Relaxed crystal structures

Er(OH)2Cl (P21/m), relaxed in vdW-DF-cx:
{"group": "P2_1/m", "cell": {"a": 6.138, "b": 3.54, "c": 6.519, "beta": 105.71}, "sites": [["Er", "2e", 0.2176, 0.25, 0.39], ["O", "2e", 0.0457, 0.25, 0.6615], ["O", "2e", 0.6041, 0.25, 0.4064], ["H", "2e", 0.1387, 0.25, 0.8099], ["H", "2e", 0.6261, 0.25, 0.2627], ["Cl", "2e", 0.7293, 0.25, 0.9285]]}

AlOCl (Pmmn), relaxed in vdW-DF-cx:
{"group": "Pmmn", "origin": 1, "cell": {"a": 3.641, "b": 3.151, "c": 7.934}, "sites": [["Al", "2b", 0, 0.5, 0.1043], ["O", "2a", 0, 0, 0.9508], ["Cl", "2a", 0, 0, 0.316]]}

YOCl (R-3m), relaxed in vdW-DF-cx:
{"group": "R-3m", "cell": {"a": 3.772, "c": 28.302}, "sites": [["Y", "6c", 0, 0, 0.2169], ["O", "6c", 0, 0, 0.1368], ["Cl", "6c", 0, 0, 0.3887]]}

Ca(OH)Cl (P63mc), relaxed in vdW-DF-cx:
{"group": "P6_3mc", "cell": {"a": 3.84, "c": 9.794}, "sites": [["Ca", "2b", "1/3", "2/3", 0], ["Cl", "2b", "1/3", "2/3", 0.3168], ["O", "2a", 0, 0, 0.068], ["H", "2a", 0, 0, 0.168]]}

Si2O3Cl2 (P321), relaxed in vdW-DF-cx:
{"group": "P321", "cell": {"a": 4.982, "c": 7.737}, "sites": [["Si", "2d", "1/3", "2/3", 0.0705], ["Cl", "2d", "1/3", "2/3", 0.3329], ["O", "3e", 0.3945, 0, 0]]}

NaClO4 (Cmcm), relaxed in vdW-DF-cx:
{"group": "Cmcm", "cell": {"a": 7.16, "b": 6.502, "c": 7.182}, "sites": [["Na", "4c", 0, 0.6622, 0.25], ["Cl", "4c", 0, 0.1631, 0.25], ["O", "8f", 0, 0.2958, 0.0857], ["O", "8g", 0.1656, 0.031, 0.25]]}

Si(BO3)Cl (P-3), relaxed in vdW-DF-cx:
{"group": "P-3", "cell": {"a": 4.724, "c": 11.108}, "sites": [["B", "2c", 0, 0, 0.1465], ["Si", "2d", "1/3", "2/3", 0.1921], ["Cl", "2d", "1/3", "2/3", 0.3758], ["O", "6g", 0.2644, 0.3111, 0.1449]]}

Si(BO3)Cl (Pc), relaxed in vdW-DF-cx:
{"group": "Pc", "cell": {"a": 4.663, "b": 5.816, "c": 8.556, "beta": 121.34}, "sites": [["B", "2a", 0, -0.0535, 0], ["Si", "2a", 0.3472, 0.1979, 0.3286], ["Cl", "2a", 0.4122, 0.5432, 0.3162], ["O", "2a", 0.2438, 0.0835, 0.1328], ["O", "2a", 0.6974, -0.0823, 0.989], ["O", "2a", 0.0536, 0.8386, 0.8747]]}

Si(BO3)Cl (P-1), relaxed in vdW-DF-cx:
{"group": "P-1", "cell": {"a": 4.719, "b": 4.725, "c": 10.929, "alpha": 94.18, "beta": 95.25, "gamma": 120.05}, "sites": [["B", "2i", 0.8694, 0.8797, 0.134], ["Si", "2i", 0.2204, 0.5624, 0.183], ["Cl", "2i", 0.2825, 0.6187, 0.3721], ["O", "2i", 0.1341, 0.1909, 0.1312], ["O", "2i", 0.5605, 0.8354, 0.1377], ["O", "2i", 0.9164, 0.6152, 0.1329]]}

Al2O2ClF (P21/m), relaxed in vdW-DF-cx:
{"group": "P2_1/m", "cell": {"a": 5.927, "b": 3.669, "c": 7.629, "beta": 103.33}, "sites": [["Al", "2e", 0.9001, 0.25, 0.1079], ["Al", "2e", 0.4168, 0.25, 0.1169], ["Cl", "2e", 0.223, 0.25, 0.3448], ["F", "2e", 0.7079, 0.25, 0.2663], ["O", "2e", 0.1127, 0.25, 0.9466], ["O", "2e", 0.6008, 0.25, 0.932]]}

Si2O3ClF (P3), relaxed in vdW-DF-cx:
{"group": "P3", "cell": {"a": 5.025, "c": 6.449}, "sites": [["Si", "1b", "1/3", "2/3", 0.0836], ["Cl", "1b", "1/3", "2/3", 0.3976], ["Si", "1c", "2/3", "1/3", 0.9189], ["F", "1c", "2/3", "1/3", 0.6727], ["O", "3d", 0.4003, -0.0011, -0.0018]]}

KClO3 (P21/m), relaxed in vdW-DF-cx:
{"group": "P2_1/m", "cell": {"a": 4.704, "b": 5.61, "c": 7.074, "beta": 110.24}, "sites": [["K", "2e", 0.3554, 0.25, 0.7085], ["Cl", "2e", 0.1254, 0.25, 0.1753], ["O", "2e", 0.4058, 0.25, 0.1182], ["O", "4f", 0.1472, 0.0343, 0.3067]]}

Si(BO3)Cl (P-1), relaxed in r2SCAN:
{"group": "P-1", "cell": {"a": 4.712, "b": 4.719, "c": 11.021, "alpha": 94.23, "beta": 95.13, "gamma": 120.07}, "sites": [["B", "2i", 0.87, 0.8792, 0.1345], ["Si", "2i", 0.2199, 0.5609, 0.1825], ["Cl", "2i", 0.2787, 0.6139, 0.3691], ["O", "2i", 0.1284, 0.1906, 0.1309], ["O", "2i", 0.5608, 0.8287, 0.139], ["O", "2i", 0.9233, 0.6205, 0.1335]]}
